Relaxed surfaces of Fe10GaAl5 (I422)

Miller indices refer to the conventional cell with roughly a = 9.2 Å, c = 4.7 Å. A slab's termination, or an adsorbate's site, needn't be the most stable one. Unless it was free, the lattice is the bulk crystal's, which may come from another functional.

A (110) slab with OH added as an adsorbate (Al40Fe80Ga8HO, net moment 175.9 μB), relaxed in RPBE with the first 88 atoms held:
130
Lattice="9.4447 0 0 0 13.2261 0 0 0 27.3661" pbc="T T F"
Ga 0 0 6.189
Ga 4.722 0 6.189
Al 0 6.613 6.341
Al 4.722 6.613 6.341
Al 3.404 3.297 6.672
Al 8.127 3.297 6.672
Al 1.318 9.929 6.672
Al 6.04 9.929 6.672
Fe 1.055 2.1 6.961
Fe 5.777 2.1 6.961
Fe 1.032 4.436 6.962
Fe 5.754 4.436 6.962
Fe 3.691 8.79 6.962
Fe 8.413 8.79 6.962
Fe 3.667 11.126 6.961
Fe 8.39 11.126 6.961
Fe 3.162 1.1 7.903
Fe 7.885 1.1 7.903
Fe 3.115 5.482 7.897
Fe 7.838 5.482 7.897
Fe 1.607 7.744 7.897
Fe 6.329 7.744 7.897
Fe 1.56 12.127 7.903
Fe 6.282 12.127 7.903
Fe 2.15 3.302 9.12
Fe 4.488 3.3 9.058
Fe 6.872 3.302 9.12
Fe 9.21 3.3 9.058
Al 0.844 5.567 9.117
Al 5.566 5.567 9.117
Al 3.878 7.66 9.117
Al 8.601 7.66 9.117
Fe 0.234 9.926 9.058
Fe 2.573 9.924 9.12
Fe 4.957 9.926 9.058
Fe 7.295 9.924 9.12
Al 0.861 1.046 9.154
Al 5.583 1.046 9.154
Al 3.862 12.18 9.154
Al 8.584 12.18 9.154
Fe 3.241 1.048 10.399
Fe 7.963 1.048 10.399
Fe 3.236 5.577 10.394
Fe 7.958 5.577 10.394
Fe 1.486 7.649 10.394
Fe 6.209 7.649 10.394
Fe 1.481 12.178 10.399
Fe 6.204 12.178 10.399
Fe 1.158 2.051 11.377
Fe 5.88 2.051 11.377
Al 3.522 3.306 11.363
Al 8.244 3.306 11.363
Fe 1.159 4.576 11.366
Fe 5.882 4.576 11.366
Fe 3.563 8.65 11.366
Fe 8.285 8.65 11.366
Al 1.2 9.92 11.363
Al 5.923 9.92 11.363
Fe 3.564 11.175 11.377
Fe 8.287 11.175 11.377
Al 0 0 12.227
Al 4.722 0 12.227
Ga 0 6.613 12.232
Ga 4.722 6.613 12.232
Ga 2.361 0 12.634
Ga 7.084 0 12.634
Al 2.361 6.613 12.639
Al 7.084 6.613 12.639
Fe 3.52 2.037 13.5
Fe 8.243 2.037 13.5
Al 1.161 3.307 13.503
Al 5.883 3.307 13.503
Fe 3.519 4.562 13.489
Fe 8.242 4.562 13.489
Fe 1.203 8.664 13.489
Fe 5.925 8.664 13.489
Al 3.562 9.92 13.503
Al 8.284 9.92 13.503
Fe 1.202 11.189 13.5
Fe 5.924 11.189 13.5
Fe 0.875 1.036 14.472
Fe 5.597 1.036 14.472
Fe 0.88 5.565 14.467
Fe 5.602 5.565 14.467
Fe 3.842 7.661 14.467
Fe 8.565 7.661 14.467
Fe 3.847 12.19 14.472
Fe 8.57 12.19 14.472
Al 3.203 1.045 15.718
Fe 4.512 3.315 15.746
Fe 9.236 3.305 15.748
Al 3.233 5.566 15.717
Al 7.94 5.553 15.704
Al 6.223 7.648 15.711
Al 1.51 7.654 15.702
Fe 4.936 9.912 15.736
Al 6.227 12.174 15.74
Al 7.952 1.029 15.767
Fe 2.126 3.317 15.808
Fe 6.852 3.29 15.812
Fe 0.211 9.915 15.751
Fe 2.59 9.917 15.818
Fe 7.318 9.898 15.808
Al 1.501 12.169 15.79
Fe 0.797 5.49 16.939
Fe 8.625 11.997 16.928
Fe 5.448 1.091 16.984
Fe 0.84 1.162 16.972
Fe 5.543 5.49 16.967
Fe 3.928 7.711 16.983
Fe 8.679 7.669 16.969
Fe 3.936 12.128 16.964
Fe 3.364 2.201 17.847
Fe 8.155 2.226 17.876
Fe 3.424 4.536 17.928
Fe 8.131 4.557 17.927
Fe 1.334 8.782 17.855
Fe 6.035 8.754 17.872
Fe 6.052 11.111 17.928
Fe 1.306 11.111 18.037
Al 1.054 3.338 18.227
Al 5.764 3.286 18.189
Al 8.386 9.849 18.199
Al 3.719 9.933 18.152
Al 7.172 0.055 18.497
Ga 2.278 6.636 18.639
Al 2.599 0.063 18.695
Ga 7.037 6.66 18.68
O 1.651 12.234 19.828
H 0.819 12.587 20.185

A (110) slab with N added as an adsorbate (Al40Fe80Ga8N, net moment 175.1 μB), relaxed in RPBE with the first 88 atoms held:
129
Lattice="9.4447 0 0 0 13.2261 0 0 0 27.3661" pbc="T T F"
Ga 0 0 6.189
Ga 4.722 0 6.189
Al 0 6.613 6.341
Al 4.722 6.613 6.341
Al 3.404 3.297 6.672
Al 8.127 3.297 6.672
Al 1.318 9.929 6.672
Al 6.04 9.929 6.672
Fe 1.055 2.1 6.961
Fe 5.777 2.1 6.961
Fe 1.032 4.436 6.962
Fe 5.754 4.436 6.962
Fe 3.691 8.79 6.962
Fe 8.413 8.79 6.962
Fe 3.667 11.126 6.961
Fe 8.39 11.126 6.961
Fe 3.162 1.1 7.903
Fe 7.885 1.1 7.903
Fe 3.115 5.482 7.897
Fe 7.838 5.482 7.897
Fe 1.607 7.744 7.897
Fe 6.329 7.744 7.897
Fe 1.56 12.127 7.903
Fe 6.282 12.127 7.903
Fe 2.15 3.302 9.12
Fe 4.488 3.3 9.058
Fe 6.872 3.302 9.12
Fe 9.21 3.3 9.058
Al 0.844 5.567 9.117
Al 5.566 5.567 9.117
Al 3.878 7.66 9.117
Al 8.601 7.66 9.117
Fe 0.234 9.926 9.058
Fe 2.573 9.924 9.12
Fe 4.957 9.926 9.058
Fe 7.295 9.924 9.12
Al 0.861 1.046 9.154
Al 5.583 1.046 9.154
Al 3.862 12.18 9.154
Al 8.584 12.18 9.154
Fe 3.241 1.048 10.399
Fe 7.963 1.048 10.399
Fe 3.236 5.577 10.394
Fe 7.958 5.577 10.394
Fe 1.486 7.649 10.394
Fe 6.209 7.649 10.394
Fe 1.481 12.178 10.399
Fe 6.204 12.178 10.399
Fe 1.158 2.051 11.377
Fe 5.88 2.051 11.377
Al 3.522 3.306 11.363
Al 8.244 3.306 11.363
Fe 1.159 4.576 11.366
Fe 5.882 4.576 11.366
Fe 3.563 8.65 11.366
Fe 8.285 8.65 11.366
Al 1.2 9.92 11.363
Al 5.923 9.92 11.363
Fe 3.564 11.175 11.377
Fe 8.287 11.175 11.377
Al 0 0 12.227
Al 4.722 0 12.227
Ga 0 6.613 12.232
Ga 4.722 6.613 12.232
Ga 2.361 0 12.634
Ga 7.084 0 12.634
Al 2.361 6.613 12.639
Al 7.084 6.613 12.639
Fe 3.52 2.037 13.5
Fe 8.243 2.037 13.5
Al 1.161 3.307 13.503
Al 5.883 3.307 13.503
Fe 3.519 4.562 13.489
Fe 8.242 4.562 13.489
Fe 1.203 8.664 13.489
Fe 5.925 8.664 13.489
Al 3.562 9.92 13.503
Al 8.284 9.92 13.503
Fe 1.202 11.189 13.5
Fe 5.924 11.189 13.5
Fe 0.875 1.036 14.472
Fe 5.597 1.036 14.472
Fe 0.88 5.565 14.467
Fe 5.602 5.565 14.467
Fe 3.842 7.661 14.467
Fe 8.565 7.661 14.467
Fe 3.847 12.19 14.472
Fe 8.57 12.19 14.472
Al 3.193 1.044 15.737
Fe 4.502 3.326 15.737
Fe 9.229 3.313 15.741
Al 3.23 5.571 15.71
Al 7.939 5.551 15.697
Al 6.22 7.648 15.703
Al 1.517 7.663 15.689
Fe 0.211 9.894 15.742
Fe 4.938 9.901 15.736
Al 6.261 12.177 15.744
Al 7.954 1.031 15.76
Fe 2.118 3.33 15.81
Fe 6.844 3.3 15.814
Fe 2.599 9.936 15.828
Fe 7.321 9.89 15.8
Al 1.478 12.193 15.774
Fe 5.464 1.204 16.901
Fe 8.663 7.648 16.939
Fe 0.782 1.222 16.963
Fe 5.537 5.536 16.986
Fe 0.809 5.552 16.972
Fe 3.907 7.707 16.966
Fe 4.062 12.108 16.99
Fe 8.577 12.064 17.11
N 0.813 12.704 17.765
Fe 3.362 2.175 17.884
Fe 8.068 2.175 17.923
Fe 3.438 4.489 17.884
Fe 8.133 4.509 17.891
Fe 1.342 8.581 17.932
Fe 6.023 8.659 17.904
Fe 1.404 10.905 17.88
Fe 6.153 10.977 17.875
Al 5.751 3.338 18.208
Al 1.037 3.364 18.211
Al 8.446 9.799 18.17
Al 3.729 9.901 18.211
Al 6.831 0.018 18.533
Al 2.47 0.013 18.58
Ga 2.443 6.536 18.738
Ga 7.142 6.609 18.716
